Relaxed structures: P63mc MgTe(10-10) on R-3 CaPdF6(12-32)

4 cells of MgTe(10-10) on 2 of CaPdF6(12-32), with [1-210] along [3-2-1-1]; the film is strained by +1.5% and −2.2% in the plane and +0.2% along its normal. The learned potential PET-MAD placed the film on the substrate, for up to three pairs of terminations. DFT then relaxed up to 6 Å on each side of the interface, with the rest of the substrate held and the rest of the film rigid, and the same atoms of each slab alone.

The strained slab of P63mc MgTe(10-10) alone (40 Mg and 40 Te atoms), relaxed in r2SCAN+rVV10:
80
Lattice="2.4435 8.8168 0 -15.2476 0 0 0 0 30.72" pbc="T T F"
Te -1.212 1.451 6.566
Te -8.226 3.655 6.564
Te 0.009 5.859 6.564
Te -7.003 8.063 6.565
Mg -14.081 0.683 7.449
Mg -12.859 5.091 7.45
Mg -4.624 7.295 7.449
Mg -5.846 2.888 7.451
Mg -9.453 1.629 7.992
Mg -1.22 3.833 7.993
Mg -8.231 6.037 7.993
Mg 0.003 8.241 7.993
Te -5.147 0.313 8.152
Te -12.159 2.518 8.152
Te -3.927 4.723 8.153
Te -10.937 6.926 8.152
Te -8.635 1.43 10.716
Te -0.4 3.634 10.716
Te -7.414 5.838 10.716
Te 0.821 8.042 10.716
Mg -5.999 0.572 10.809
Mg -13.012 2.776 10.809
Mg -4.778 4.981 10.809
Mg -11.79 7.185 10.809
Te -12.716 0.316 12.065
Mg -1.839 1.665 12.065
Te -4.481 2.52 12.065
Mg -8.852 3.87 12.065
Te -11.494 4.724 12.065
Mg -0.617 6.074 12.065
Te -3.259 6.928 12.065
Mg -7.63 8.278 12.065
Mg -13.58 0.564 14.703
Te -0.975 1.417 14.702
Mg -5.345 2.768 14.703
Te -7.988 3.621 14.702
Mg -12.358 4.972 14.703
Te 0.247 5.825 14.702
Mg -4.123 7.177 14.703
Te -6.766 8.03 14.702
Te -5.092 0.316 16.018
Mg -9.463 1.665 16.018
Te -12.105 2.52 16.018
Mg -1.228 3.87 16.018
Te -3.87 4.724 16.018
Mg -8.241 6.074 16.018
Te -10.883 6.928 16.018
Mg -0.006 8.278 16.018
Mg -5.956 0.564 18.656
Te -8.599 1.417 18.655
Mg -12.969 2.768 18.656
Te -0.364 3.621 18.655
Mg -4.734 4.972 18.656
Te -7.377 5.825 18.655
Mg -11.747 7.177 18.656
Te 0.858 8.03 18.655
Mg -1.88 1.673 19.911
Mg -8.893 3.877 19.911
Mg -0.658 6.081 19.911
Mg -7.671 8.285 19.911
Te -12.751 0.328 20.006
Te -4.516 2.532 20.006
Te -11.529 4.736 20.006
Te -3.294 6.94 20.006
Te -1.029 1.414 22.569
Te -8.042 3.618 22.569
Te 0.192 5.823 22.569
Te -6.82 8.027 22.569
Mg -13.57 0.526 22.727
Mg -5.335 2.731 22.727
Mg -12.348 4.935 22.727
Mg -4.114 7.139 22.727
Mg -9.965 1.784 23.271
Mg -1.73 3.988 23.271
Mg -8.743 6.192 23.271
Mg -0.508 8.397 23.271
Te -5.331 0.349 24.156
Te -12.344 2.553 24.156
Te -4.109 4.757 24.156
Te -11.122 6.961 24.156
